Relaxed structures from a DFT study of the N-terminated rock-salt TaN(111) / fcc Al(111) junction

They can include metastable forms and reference structures, such as a clean host or a free molecule. Learned potentials proposed many of the starting structures, and made any amorphous part.

The stack (Al77N52Ta52), relaxed in r2SCAN under constraints:
181
Lattice="11.2539 0 0 -5.627 9.7462 0 0 0 34" pbc="T T F"
Ta 1.731 0.5 6.5
Ta 9.955 1.25 6.5
Ta 6.925 1.999 6.5
Ta 3.896 2.749 6.5
Ta 0.866 3.499 6.5
Ta -2.164 4.248 6.5
Ta 6.06 4.998 6.5
Ta 3.03 5.748 6.5
Ta 0 6.497 6.5
Ta -3.03 7.247 6.5
Ta 5.194 7.997 6.5
Ta 2.164 8.747 6.5
Ta -0.866 9.496 6.5
N 6.493 0.25 7.762
N 3.463 1 7.762
N 0.433 1.749 7.762
N 8.657 2.499 7.762
N 5.627 3.249 7.762
N 2.597 3.998 7.762
N -0.433 4.748 7.762
N 7.791 5.498 7.762
N 4.761 6.248 7.762
N 1.731 6.997 7.762
N -1.299 7.747 7.762
N -4.328 8.497 7.762
N 3.896 9.246 7.762
Ta 0 0 9.024
Ta 8.224 0.75 9.024
Ta 5.194 1.499 9.024
Ta 2.164 2.249 9.024
Ta -0.866 2.999 9.024
Ta 7.358 3.749 9.024
Ta 4.328 4.498 9.024
Ta 1.299 5.248 9.024
Ta -1.731 5.998 9.024
Ta 6.493 6.747 9.024
Ta 3.463 7.497 9.024
Ta 0.433 8.247 9.024
Ta -2.597 8.996 9.024
N -3.092 7.074 10.232
N 1.654 0.609 10.262
N 10.141 1.314 10.292
N 6.799 1.979 10.252
N 3.931 2.722 10.315
N 0.833 3.334 10.274
N -2.159 4.292 10.31
N 6.062 4.985 10.295
N 3.137 5.875 10.281
N 0.019 6.602 10.294
N 5.247 7.952 10.321
N 2.061 8.684 10.284
N -0.791 9.588 10.308
Ta 8.621 2.394 11.392
Ta 2.524 4.12 11.397
Ta -1.447 7.826 11.42
Ta 3.844 9.316 11.385
Ta -0.259 4.806 11.466
Ta -4.145 8.542 11.466
Ta 3.347 0.913 11.625
Ta 6.618 0.302 11.714
Ta 5.733 3.254 11.718
Ta 7.752 5.509 11.735
Ta 4.823 6.181 11.746
Ta 1.78 6.946 11.715
Ta 0.467 1.757 11.832
N 0.334 8.231 12.642
N -0.941 3.1 12.702
N 5.11 1.457 12.78
N 2.291 2.373 12.805
N 7.602 3.712 12.828
N 4.265 4.343 12.785
N -1.63 5.992 12.761
N 6.467 6.931 12.811
N 3.575 7.607 12.78
N 5.637 9.637 12.798
N 8.422 0.779 12.884
N 1.326 5.118 12.91
N -2.519 8.931 12.915
Ta 1.799 0.501 14.014
Ta 6.93 2.027 13.975
Ta 6.122 5.006 13.959
Ta 3.137 5.739 13.985
Ta 0.137 6.604 14.042
Ta -3.041 7.149 14.029
Ta 2.121 8.682 14
Ta 10.099 1.358 14.105
Ta 0.853 3.329 14.133
Ta -0.675 9.445 14.088
Ta 3.951 2.717 14.185
Ta -1.977 4.134 14.202
Ta 5.193 8.034 14.224
N 6.551 0.274 15.205
N 3.547 0.955 15.178
N 8.699 2.516 15.234
N 5.659 3.248 15.182
N 2.678 3.948 15.196
N -0.331 4.78 15.204
N 7.902 5.472 15.159
N 4.819 6.26 15.19
N 1.82 6.961 15.195
N -1.237 7.724 15.153
N -4.296 8.442 15.191
N 3.91 9.235 15.195
N 0.548 1.62 15.341
Al 3.407 0.706 17.031
Al 2.827 3.996 17.049
Al -0.075 5.023 17.045
Al 8.012 5.513 17.037
Al -1.222 7.717 17.029
Al 3.563 9.469 17.021
Al 6.429 0.472 17.065
Al 0.483 1.111 17.137
Al 8.453 2.649 17.083
Al 5.763 3.417 17.051
Al 4.803 6.155 17.061
Al 1.929 6.974 17.057
Al -4.109 8.211 17.054
Al 3.209 2.19 19.224
Al -0.941 9.406 19.224
Al -1.143 4.454 19.344
Al 4.612 4.513 19.313
Al 1.71 4.606 19.333
Al -2.459 6.948 19.324
Al 0.331 6.951 19.255
Al 3.328 6.967 19.314
Al 6.087 6.951 19.29
Al 1.894 9.288 19.31
Al 6.07 2.024 19.352
Al 7.384 4.424 19.374
Al 4.769 9.396 19.358
Al -3.746 9.485 19.363
Al 8.9 1.966 19.518
Al 0.416 2.18 19.478
Al 4.636 1.265 21.617
Al 3.229 3.711 21.639
Al -1.004 6.138 21.634
Al 1.824 6.155 21.642
Al -2.377 8.589 21.635
Al 0.416 8.565 21.618
Al 7.446 1.226 21.684
Al 10.3 1.243 21.711
Al 1.861 1.294 21.662
Al 0.406 3.742 21.684
Al 6.033 3.685 21.675
Al 8.847 3.693 21.69
Al 4.65 6.132 21.658
Al 7.445 6.133 21.662
Al 3.255 8.562 21.658
Al 6.071 8.566 21.655
Al 0.429 0.45 23.942
Al 3.243 0.45 23.942
Al 6.056 0.45 23.942
Al 8.87 0.45 23.942
Al -0.977 2.887 23.942
Al 1.836 2.887 23.942
Al 4.65 2.887 23.942
Al 7.463 2.887 23.942
Al -2.384 5.324 23.942
Al 0.429 5.324 23.942
Al 3.243 5.324 23.942
Al 6.056 5.324 23.942
Al -3.791 7.76 23.942
Al -0.977 7.76 23.942
Al 1.836 7.76 23.942
Al 4.65 7.76 23.942
Al 0.429 2.075 26.255
Al 3.243 2.075 26.255
Al 6.056 2.075 26.255
Al 8.87 2.075 26.255
Al -0.977 4.511 26.255
Al 1.836 4.511 26.255
Al 4.65 4.511 26.255
Al 7.463 4.511 26.255
Al -2.384 6.948 26.255
Al 0.429 6.948 26.255
Al 3.243 6.948 26.255
Al 6.056 6.948 26.255
Al -3.791 9.384 26.255
Al -0.977 9.384 26.255
Al 1.836 9.384 26.255
Al 4.65 9.384 26.255

The stack (Al77N52Ta52), relaxed in r2SCAN under constraints:
181
Lattice="11.2539 0 0 -5.627 9.7462 0 0 0 34" pbc="T T F"
Ta 1.731 0.5 6.5
Ta 9.955 1.25 6.5
Ta 6.925 1.999 6.5
Ta 3.896 2.749 6.5
Ta 0.866 3.499 6.5
Ta -2.164 4.248 6.5
Ta 6.06 4.998 6.5
Ta 3.03 5.748 6.5
Ta 0 6.497 6.5
Ta -3.03 7.247 6.5
Ta 5.194 7.997 6.5
Ta 2.164 8.747 6.5
Ta -0.866 9.496 6.5
N 6.493 0.25 7.762
N 3.463 1 7.762
N 0.433 1.749 7.762
N 8.657 2.499 7.762
N 5.627 3.249 7.762
N 2.597 3.998 7.762
N -0.433 4.748 7.762
N 7.791 5.498 7.762
N 4.761 6.248 7.762
N 1.731 6.997 7.762
N -1.299 7.747 7.762
N -4.328 8.497 7.762
N 3.896 9.246 7.762
Ta 0 0 9.024
Ta 8.224 0.75 9.024
Ta 5.194 1.499 9.024
Ta 2.164 2.249 9.024
Ta -0.866 2.999 9.024
Ta 7.358 3.749 9.024
Ta 4.328 4.498 9.024
Ta 1.299 5.248 9.024
Ta -1.731 5.998 9.024
Ta 6.493 6.747 9.024
Ta 3.463 7.497 9.024
Ta 0.433 8.247 9.024
Ta -2.597 8.996 9.024
N 0.749 3.633 10.225
N 1.766 0.389 10.307
N 10.042 1.184 10.291
N 6.799 2.112 10.278
N 4.029 2.767 10.262
N -2.135 4.223 10.311
N 6.021 4.806 10.286
N 2.964 5.73 10.321
N -0.015 6.501 10.293
N -2.977 7.359 10.251
N 5.186 8.114 10.284
N 2.232 8.594 10.285
N -0.915 9.481 10.314
Ta 6.627 0.248 11.386
Ta 0.581 1.843 11.431
Ta 7.71 5.584 11.395
Ta 4.849 6.255 11.391
Ta 8.622 2.31 11.467
Ta 2.542 3.823 11.467
Ta 3.442 1.143 11.616
Ta -0.399 4.77 11.731
Ta 1.635 6.979 11.741
Ta -1.345 7.656 11.721
Ta -4.34 8.351 11.702
Ta 3.846 9.243 11.72
Ta 5.613 3.224 11.831
N 0.059 0.089 12.643
N 7.483 3.758 12.699
N 5.236 1.335 12.801
N -0.922 2.914 12.76
N 4.22 4.549 12.798
N 1.47 5.182 12.814
N -1.881 5.802 12.82
N 3.493 7.358 12.777
N 0.332 8.386 12.786
N -2.598 9.094 12.779
N 8.087 0.786 12.907
N 2.076 2.218 12.918
N 6.418 6.567 12.887
Ta 9.978 1.078 14.03
Ta 3.864 2.7 14.014
Ta 0.787 3.559 14.029
Ta -0.026 6.444 13.956
Ta -3.002 7.228 13.971
Ta 5.158 8.072 13.997
Ta 2.099 8.668 13.992
Ta 1.592 0.368 14.098
Ta 6.785 2.098 14.134
Ta 6.078 4.82 14.094
Ta -2.352 4.142 14.193
Ta 3.065 5.733 14.224
Ta -0.919 9.458 14.182
N 6.408 0.206 15.203
N 3.384 0.953 15.175
N 0.386 1.71 15.153
N 8.631 2.397 15.2
N 2.534 4.004 15.194
N -0.51 4.666 15.156
N 7.785 5.449 15.221
N 4.744 6.243 15.189
N 1.713 6.948 15.189
N -1.316 7.719 15.187
N -4.333 8.437 15.2
N 3.819 9.187 15.196
N 5.462 3.21 15.341
Al 3.243 1.209 17.027
Al 0.372 1.713 17.027
Al 8.701 2.054 17.039
Al -0.533 4.576 17.035
Al 5.141 6.422 17.012
Al 6.364 0.072 17.056
Al 5.06 3.536 17.135
Al 2.241 3.966 17.057
Al 7.996 5.572 17.074
Al 1.618 7.01 17.058
Al -1.232 7.508 17.052
Al -4.091 8.422 17.059
Al 3.816 9.083 17.055
Al 1.696 0.636 19.215
Al 4.629 0.666 19.219
Al 10.183 0.766 19.249
Al 7.458 0.757 19.335
Al 0.331 3.18 19.315
Al 8.761 3.298 19.32
Al 1.684 5.526 19.296
Al 3.061 7.917 19.312
Al -2.568 8.016 19.347
Al 0.296 8.032 19.303
Al 5.791 7.995 19.301
Al 3.172 3.031 19.367
Al 4.457 5.459 19.368
Al -1.158 5.67 19.376
Al 6.014 3.087 19.48
Al 7.219 5.599 19.527
Al -1.094 2.338 21.626
Al 1.71 2.303 21.636
Al -5.337 9.644 21.613
Al -2.51 9.639 21.613
Al 0.309 9.63 21.638
Al 3.125 9.629 21.637
Al 4.53 2.282 21.663
Al 7.378 2.317 21.682
Al 3.098 4.742 21.661
Al 5.894 4.745 21.713
Al -2.51 4.773 21.688
Al 0.305 4.768 21.657
Al -3.946 7.23 21.684
Al -1.109 7.218 21.674
Al 1.699 7.189 21.656
Al 4.498 7.186 21.654
Al 0.303 1.51 23.941
Al 3.117 1.51 23.941
Al 5.93 1.51 23.941
Al 8.744 1.51 23.941
Al -1.103 3.946 23.941
Al 1.71 3.946 23.941
Al 4.523 3.946 23.941
Al 7.337 3.946 23.941
Al -2.51 6.383 23.941
Al 0.303 6.383 23.941
Al 3.117 6.383 23.941
Al 5.93 6.383 23.941
Al -3.917 8.819 23.941
Al -1.103 8.819 23.941
Al 1.71 8.819 23.941
Al 4.523 8.819 23.941
Al 1.71 0.697 26.254
Al 4.523 0.697 26.254
Al 7.337 0.697 26.254
Al 10.15 0.697 26.254
Al 0.303 3.134 26.254
Al 3.117 3.134 26.254
Al 5.93 3.134 26.254
Al 8.744 3.134 26.254
Al -1.103 5.57 26.254
Al 1.71 5.57 26.254
Al 4.523 5.57 26.254
Al 7.337 5.57 26.254
Al -2.51 8.007 26.254
Al 0.303 8.007 26.254
Al 3.117 8.007 26.254
Al 5.93 8.007 26.254

The stack (Al77N52Ta52), relaxed in r2SCAN under constraints:
181
Lattice="11.2539 0 0 -5.627 9.7462 0 0 0 34" pbc="T T F"
Ta 1.731 0.5 6.5
Ta 9.955 1.25 6.5
Ta 6.925 1.999 6.5
Ta 3.896 2.749 6.5
Ta 0.866 3.499 6.5
Ta -2.164 4.248 6.5
Ta 6.06 4.998 6.5
Ta 3.03 5.748 6.5
Ta 0 6.497 6.5
Ta -3.03 7.247 6.5
Ta 5.194 7.997 6.5
Ta 2.164 8.747 6.5
Ta -0.866 9.496 6.5
N 6.493 0.25 7.762
N 3.463 1 7.762
N 0.433 1.749 7.762
N 8.657 2.499 7.762
N 5.627 3.249 7.762
N 2.597 3.998 7.762
N -0.433 4.748 7.762
N 7.791 5.498 7.762
N 4.761 6.248 7.762
N 1.731 6.997 7.762
N -1.299 7.747 7.762
N -4.328 8.497 7.762
N 3.896 9.246 7.762
Ta 0 0 9.024
Ta 8.224 0.75 9.024
Ta 5.194 1.499 9.024
Ta 2.164 2.249 9.024
Ta -0.866 2.999 9.024
Ta 7.358 3.749 9.024
Ta 4.328 4.498 9.024
Ta 1.299 5.248 9.024
Ta -1.731 5.998 9.024
Ta 6.493 6.747 9.024
Ta 3.463 7.497 9.024
Ta 0.433 8.247 9.024
Ta -2.597 8.996 9.024
N 2.92 5.877 10.232
N 1.739 0.615 10.29
N 10.012 1.097 10.283
N 6.891 1.982 10.313
N 3.904 2.635 10.297
N 0.959 3.418 10.31
N -2.293 4.363 10.264
N 6.206 5.03 10.264
N 0.043 6.503 10.313
N -3.065 7.057 10.271
N 5.126 7.979 10.313
N 2.146 8.754 10.3
N -0.82 9.614 10.262
Ta 8.808 2.518 11.396
Ta -0.458 4.614 11.42
Ta -1.384 7.834 11.389
Ta -4.244 8.49 11.38
Ta 2.745 4.099 11.461
Ta 4.723 6.076 11.473
Ta 5.571 3.393 11.568
Ta 6.452 0.169 11.729
Ta 3.461 0.896 11.734
Ta 0.366 1.71 11.731
Ta 1.773 7.009 11.742
Ta 3.811 9.23 11.748
Ta 7.804 5.481 11.815
N 2.198 2.35 12.677
N -1.588 6.024 12.736
N 8.137 0.895 12.781
N 5.223 1.612 12.782
N 7.367 3.585 12.764
N 1.248 5.156 12.782
N 6.377 6.809 12.778
N 3.633 7.435 12.818
N 0.28 8.071 12.814
N 5.672 9.573 12.777
N -0.908 3.046 12.88
N 4.279 4.479 12.938
N -2.671 8.864 12.869
Ta 1.677 0.572 14.014
Ta 9.905 1.162 13.978
Ta -2.247 4.286 14.033
Ta 6.096 4.98 14.011
Ta 2.979 5.813 14.038
Ta -3.033 7.124 14.026
Ta 2.127 8.708 13.963
Ta -0.845 9.494 13.979
Ta 3.796 2.616 14.1
Ta 0.922 3.338 14.1
Ta 6.871 1.985 14.175
Ta -0.14 6.431 14.208
Ta 5.176 8.024 14.227
N 8.603 2.472 15.131
N 6.445 0.252 15.19
N 3.434 0.949 15.206
N 0.354 1.685 15.23
N 5.587 3.241 15.188
N 2.579 3.969 15.186
N -0.422 4.681 15.197
N 4.746 6.256 15.194
N 1.67 6.933 15.176
N -1.309 7.71 15.212
N -4.35 8.458 15.175
N 3.838 9.202 15.222
N 7.756 5.473 15.263
Al 8.602 2.465 16.991
Al 5.724 3.523 17.046
Al 2.756 4.034 17.043
Al -0.328 4.303 17.042
Al 1.657 6.892 17.049
Al -4.153 8.333 17.029
Al 6.289 0.464 17.059
Al 3.283 0.911 17.066
Al 0.112 1.361 17.066
Al -3.122 5.431 17.094
Al 4.676 6.291 17.058
Al -1.261 7.954 17.07
Al 3.42 9.27 17.06
Al 1.616 0.129 19.234
Al 1.539 4.988 19.227
Al 5.839 7.359 19.248
Al 3.032 2.485 19.261
Al 4.401 4.841 19.31
Al -2.679 7.327 19.269
Al 0.207 7.361 19.277
Al 3.113 7.378 19.264
Al -1.142 9.741 19.302
Al 7.357 0 19.424
Al 10.143 0.113 19.388
Al 5.873 2.347 19.39
Al 0.202 2.605 19.38
Al 7.125 4.838 19.42
Al -1.314 4.972 19.394
Al 8.658 2.488 19.597
Al 1.64 1.683 21.626
Al 4.423 1.653 21.643
Al 3.008 4.103 21.634
Al 1.623 6.539 21.629
Al 4.434 6.538 21.634
Al -1.207 6.562 21.643
Al 7.221 6.555 21.636
Al -2.607 8.982 21.611
Al 5.862 8.98 21.628
Al 7.237 1.638 21.723
Al 10.1 1.672 21.715
Al 0.217 4.141 21.667
Al 5.809 4.085 21.684
Al 8.633 4.137 21.719
Al 0.213 8.954 21.652
Al 3.056 8.954 21.682
Al 0.218 0.856 23.943
Al 3.032 0.856 23.943
Al 5.845 0.856 23.943
Al 8.659 0.856 23.943
Al -1.189 3.293 23.943
Al 1.625 3.293 23.943
Al 4.438 3.293 23.943
Al 7.252 3.293 23.943
Al -2.595 5.73 23.943
Al 0.218 5.73 23.943
Al 3.032 5.73 23.943
Al 5.845 5.73 23.943
Al -4.002 8.166 23.943
Al -1.189 8.166 23.943
Al 1.625 8.166 23.943
Al 4.438 8.166 23.943
Al 1.625 0.044 26.256
Al 4.438 0.044 26.256
Al 7.252 0.044 26.256
Al 10.065 0.044 26.256
Al 0.218 2.481 26.256
Al 3.032 2.481 26.256
Al 5.845 2.481 26.256
Al 8.659 2.481 26.256
Al -1.189 4.917 26.256
Al 1.625 4.917 26.256
Al 4.438 4.917 26.256
Al 7.252 4.917 26.256
Al -2.595 7.354 26.256
Al 0.218 7.354 26.256
Al 3.032 7.354 26.256
Al 5.845 7.354 26.256

The stack (Al76N52Ta52), relaxed in r2SCAN under constraints:
180
Lattice="11.2539 0 0 -5.627 9.7462 0 0 0 34" pbc="T T F"
Ta 1.731 0.5 6.5
Ta 9.955 1.25 6.5
Ta 6.925 1.999 6.5
Ta 3.896 2.749 6.5
Ta 0.866 3.499 6.5
Ta -2.164 4.248 6.5
Ta 6.06 4.998 6.5
Ta 3.03 5.748 6.5
Ta 0 6.497 6.5
Ta -3.03 7.247 6.5
Ta 5.194 7.997 6.5
Ta 2.164 8.747 6.5
Ta -0.866 9.496 6.5
N 6.493 0.25 7.762
N 3.463 1 7.762
N 0.433 1.749 7.762
N 8.657 2.499 7.762
N 5.627 3.249 7.762
N 2.597 3.998 7.762
N -0.433 4.748 7.762
N 7.791 5.498 7.762
N 4.761 6.248 7.762
N 1.731 6.997 7.762
N -1.299 7.747 7.762
N -4.328 8.497 7.762
N 3.896 9.246 7.762
Ta 0 0 9.024
Ta 8.224 0.75 9.024
Ta 5.194 1.499 9.024
Ta 2.164 2.249 9.024
Ta -0.866 2.999 9.024
Ta 7.358 3.749 9.024
Ta 4.328 4.498 9.024
Ta 1.299 5.248 9.024
Ta -1.731 5.998 9.024
Ta 6.493 6.747 9.024
Ta 3.463 7.497 9.024
Ta 0.433 8.247 9.024
Ta -2.597 8.996 9.024
N 1.636 0.556 10.196
N 10.04 1.148 10.313
N 6.811 1.939 10.28
N 3.949 2.732 10.291
N 0.746 3.563 10.261
N -2.114 4.361 10.284
N 6.032 4.998 10.28
N 3.139 5.641 10.31
N -0.087 6.408 10.314
N -3.06 7.151 10.281
N 5.261 7.989 10.299
N 2.16 8.881 10.275
N -0.718 9.57 10.255
Ta 8.65 2.502 11.28
Ta 1.759 6.986 11.307
Ta 3.404 0.834 11.465
Ta -1.318 7.868 11.474
Ta 0.548 1.826 11.639
Ta 2.478 3.858 11.581
Ta -4.15 8.603 11.553
Ta 5.706 3.266 11.693
Ta 7.73 5.4 11.67
Ta 4.849 6.253 11.709
Ta 3.889 9.075 11.669
Ta 6.522 0.236 11.764
Ta -0.489 4.75 11.806
N 5.062 1.514 12.728
N 0.014 0.024 12.752
N 8.34 0.826 12.755
N -0.971 2.892 12.767
N 7.528 3.607 12.843
N 4.215 4.425 12.773
N 1.387 5.292 12.77
N -1.83 6.129 12.78
N 6.695 6.873 12.818
N 3.347 7.277 12.8
N 0.44 8.082 12.79
N 2.391 2.155 12.854
N -2.496 8.911 12.929
Ta 0.908 3.392 13.93
Ta 6.054 5.013 13.883
Ta 1.762 0.459 14.002
Ta 6.896 1.896 14.03
Ta 5.197 7.94 13.951
Ta 2.258 8.702 13.967
Ta -0.751 9.555 14.047
Ta 9.949 1.26 14.125
Ta -2.06 4.265 14.096
Ta -0.049 6.309 14.081
Ta 4.134 2.716 14.223
Ta 3.089 5.711 14.198
Ta -2.956 7.02 14.337
N 0.457 1.656 15.146
N 2.659 3.928 15.15
N -4.259 8.461 15.137
N 3.942 9.224 15.133
N 6.587 0.154 15.197
N 3.526 0.981 15.194
N 8.691 2.421 15.185
N 5.75 3.312 15.241
N 4.778 6.251 15.189
N 1.776 6.916 15.167
N -1.235 7.702 15.22
N -0.344 4.619 15.261
N 7.728 5.366 15.299
Al 6.716 4.296 16.602
Al 3.448 0.995 17.048
Al 0.454 1.601 17.028
Al 8.622 2.182 17.036
Al 2.468 3.752 16.999
Al 4.965 6.615 17.022
Al 1.943 6.955 17.025
Al -0.9 7.809 17.049
Al -4.328 8.726 16.995
Al 3.929 9.235 17.015
Al 1.06 9.742 17.046
Al -0.324 4.246 17.074
Al 6.647 2.791 18.951
Al 3.764 2.793 19.143
Al 5.18 5.133 19.143
Al 5.065 0.401 19.163
Al 2.302 5.312 19.187
Al 2.195 0.383 19.316
Al 10.75 0.403 19.313
Al 8.027 0.462 19.302
Al 9.473 2.959 19.349
Al 7.935 5.272 19.287
Al -0.535 5.47 19.313
Al 6.447 7.617 19.317
Al -2.072 7.738 19.33
Al 3.668 7.683 19.263
Al 0.87 7.819 19.309
Al 0.941 2.903 19.356
Al 6.518 1.251 21.531
Al 5.121 3.642 21.547
Al 3.713 6.073 21.548
Al 0.898 1.233 21.632
Al 3.716 1.236 21.568
Al 9.348 1.244 21.617
Al -0.493 3.707 21.625
Al 2.331 3.682 21.587
Al 7.913 3.654 21.558
Al -1.938 6.11 21.612
Al 0.908 6.12 21.586
Al 6.502 6.06 21.587
Al -3.353 8.54 21.618
Al 5.094 8.512 21.605
Al -0.533 8.56 21.593
Al 2.298 8.554 21.605
Al -0.521 2.051 23.88
Al 2.292 2.051 23.88
Al 5.106 2.051 23.88
Al 7.919 2.051 23.88
Al -1.928 4.488 23.88
Al 0.886 4.488 23.88
Al 3.699 4.488 23.88
Al 6.513 4.488 23.88
Al -3.335 6.924 23.88
Al -0.521 6.924 23.88
Al 2.292 6.924 23.88
Al 5.106 6.924 23.88
Al -4.741 9.361 23.88
Al -1.928 9.361 23.88
Al 0.886 9.361 23.88
Al 3.699 9.361 23.88
Al 2.292 0.427 26.193
Al 5.106 0.427 26.193
Al 7.919 0.427 26.193
Al 10.733 0.427 26.193
Al 0.886 2.863 26.193
Al 3.699 2.863 26.193
Al 6.513 2.863 26.193
Al 9.326 2.863 26.193
Al -0.521 5.3 26.193
Al 2.292 5.3 26.193
Al 5.106 5.3 26.193
Al 7.919 5.3 26.193
Al -1.928 7.736 26.193
Al 0.886 7.736 26.193
Al 3.699 7.736 26.193
Al 6.513 7.736 26.193

The stack (Al76N52Ta52), relaxed in r2SCAN under constraints:
180
Lattice="11.2539 0 0 -5.627 9.7462 0 0 0 34" pbc="T T F"
Ta 1.731 0.5 6.5
Ta 9.955 1.25 6.5
Ta 6.925 1.999 6.5
Ta 3.896 2.749 6.5
Ta 0.866 3.499 6.5
Ta -2.164 4.248 6.5
Ta 6.06 4.998 6.5
Ta 3.03 5.748 6.5
Ta 0 6.497 6.5
Ta -3.03 7.247 6.5
Ta 5.194 7.997 6.5
Ta 2.164 8.747 6.5
Ta -0.866 9.496 6.5
N 6.493 0.25 7.762
N 3.463 1 7.762
N 0.433 1.749 7.762
N 8.657 2.499 7.762
N 5.627 3.249 7.762
N 2.597 3.998 7.762
N -0.433 4.748 7.762
N 7.791 5.498 7.762
N 4.761 6.248 7.762
N 1.731 6.997 7.762
N -1.299 7.747 7.762
N -4.328 8.497 7.762
N 3.896 9.246 7.762
Ta 0 0 9.024
Ta 8.224 0.75 9.024
Ta 5.194 1.499 9.024
Ta 2.164 2.249 9.024
Ta -0.866 2.999 9.024
Ta 7.358 3.749 9.024
Ta 4.328 4.498 9.024
Ta 1.299 5.248 9.024
Ta -1.731 5.998 9.024
Ta 6.493 6.747 9.024
Ta 3.463 7.497 9.024
Ta 0.433 8.247 9.024
Ta -2.597 8.996 9.024
N -2.272 4.311 10.204
N -3.137 7.276 10.249
N 1.643 0.455 10.301
N 9.907 1.126 10.284
N 6.963 2.004 10.303
N 3.89 2.857 10.293
N 1.021 3.566 10.275
N 6.078 4.929 10.325
N 2.994 5.576 10.274
N 0.045 6.474 10.296
N 5.271 8.114 10.281
N 2.133 8.848 10.255
N -0.722 9.399 10.303
Ta 3.515 0.937 11.324
Ta 4.689 6.348 11.392
Ta 0.355 1.862 11.464
Ta 8.818 2.586 11.541
Ta -0.498 4.604 11.468
Ta 1.885 7.037 11.453
Ta -1.386 7.637 11.555
Ta 5.603 3.073 11.713
Ta 7.887 5.573 11.654
Ta -4.306 8.483 11.741
Ta 3.812 9.104 11.662
Ta 6.584 0.252 11.752
Ta 2.626 3.966 11.817
N 11.162 0.098 12.721
N 1.222 5.333 12.682
N 8.447 0.861 12.804
N 2.176 2.108 12.766
N 7.36 3.755 12.772
N 4.419 4.59 12.766
N -1.547 5.928 12.829
N 6.393 6.585 12.766
N 0.41 8.173 12.775
N -2.392 9.03 12.834
N 5.064 1.259 12.889
N -0.761 2.968 12.925
N 3.449 7.285 12.933
Ta 1.697 0.322 13.943
Ta -3.028 7.17 13.929
Ta 6.949 1.884 13.972
Ta 3.998 2.736 14.023
Ta -2.169 4.232 14.009
Ta 5.277 7.992 13.959
Ta 2.19 8.786 13.955
Ta 0.974 3.596 14.082
Ta 2.97 5.515 14.142
Ta 0.145 6.426 14.142
Ta 5.978 4.93 14.174
Ta 10.134 1.19 14.264
Ta -0.986 9.558 14.399
N 8.744 2.469 15.136
N 7.778 5.421 15.138
N 6.501 0.176 15.205
N 0.558 1.704 15.199
N 5.694 3.17 15.222
N -0.426 4.745 15.206
N 4.802 6.182 15.181
N 1.763 6.983 15.184
N -1.289 7.686 15.166
N -4.306 8.424 15.169
N 3.944 9.232 15.171
N 3.365 0.987 15.284
N 2.627 3.709 15.431
Al 2.053 1.913 16.374
Al 8.807 2.58 17.006
Al -0.644 4.916 17.048
Al 7.763 5.406 17.021
Al 4.858 6.445 17.039
Al 1.95 6.968 17.039
Al -1.636 7.567 17.019
Al -4.44 8.361 17.014
Al 3.86 9.145 17.037
Al 6.739 0.069 17.059
Al 6.009 3.003 17.062
Al 3.193 4.312 17.142
Al 0.837 0.963 18.768
Al 9.198 1.057 19.189
Al -0.691 3.393 19.178
Al 0.727 5.927 19.181
Al -0.53 8.515 19.182
Al 3.56 1.107 19.309
Al 6.317 1.245 19.322
Al 2.034 3.407 19.262
Al 4.847 3.599 19.316
Al 7.71 3.61 19.29
Al -2.023 5.95 19.318
Al 6.385 6.014 19.285
Al -3.303 8.394 19.334
Al 2.187 8.445 19.304
Al 5.051 8.383 19.293
Al 3.504 5.99 19.359
Al -0.65 1.895 21.53
Al 2.118 1.892 21.562
Al 4.937 1.939 21.616
Al 7.781 1.933 21.588
Al -2.06 4.335 21.588
Al 0.733 4.34 21.553
Al 3.524 4.359 21.62
Al 6.355 4.372 21.602
Al -3.461 6.795 21.614
Al -0.636 6.8 21.565
Al 2.135 6.793 21.615
Al 4.974 6.805 21.621
Al -2.028 9.231 21.607
Al 0.757 9.244 21.587
Al 3.574 9.247 21.594
Al -4.867 9.254 21.555
Al 2.145 0.301 23.88
Al 4.959 0.301 23.88
Al 7.772 0.301 23.88
Al 10.586 0.301 23.88
Al 0.739 2.737 23.88
Al 3.552 2.737 23.88
Al 6.366 2.737 23.88
Al 9.179 2.737 23.88
Al -0.668 5.174 23.88
Al 2.145 5.174 23.88
Al 4.959 5.174 23.88
Al 7.772 5.174 23.88
Al -2.075 7.61 23.88
Al 0.739 7.61 23.88
Al 3.552 7.61 23.88
Al 6.366 7.61 23.88
Al 0.739 1.113 26.193
Al 3.552 1.113 26.193
Al 6.366 1.113 26.193
Al 9.179 1.113 26.193
Al -0.668 3.549 26.193
Al 2.145 3.549 26.193
Al 4.959 3.549 26.193
Al 7.772 3.549 26.193
Al -2.075 5.986 26.193
Al 0.739 5.986 26.193
Al 3.552 5.986 26.193
Al 6.366 5.986 26.193
Al -3.482 8.422 26.193
Al -0.668 8.422 26.193
Al 2.145 8.422 26.193
Al 4.959 8.422 26.193
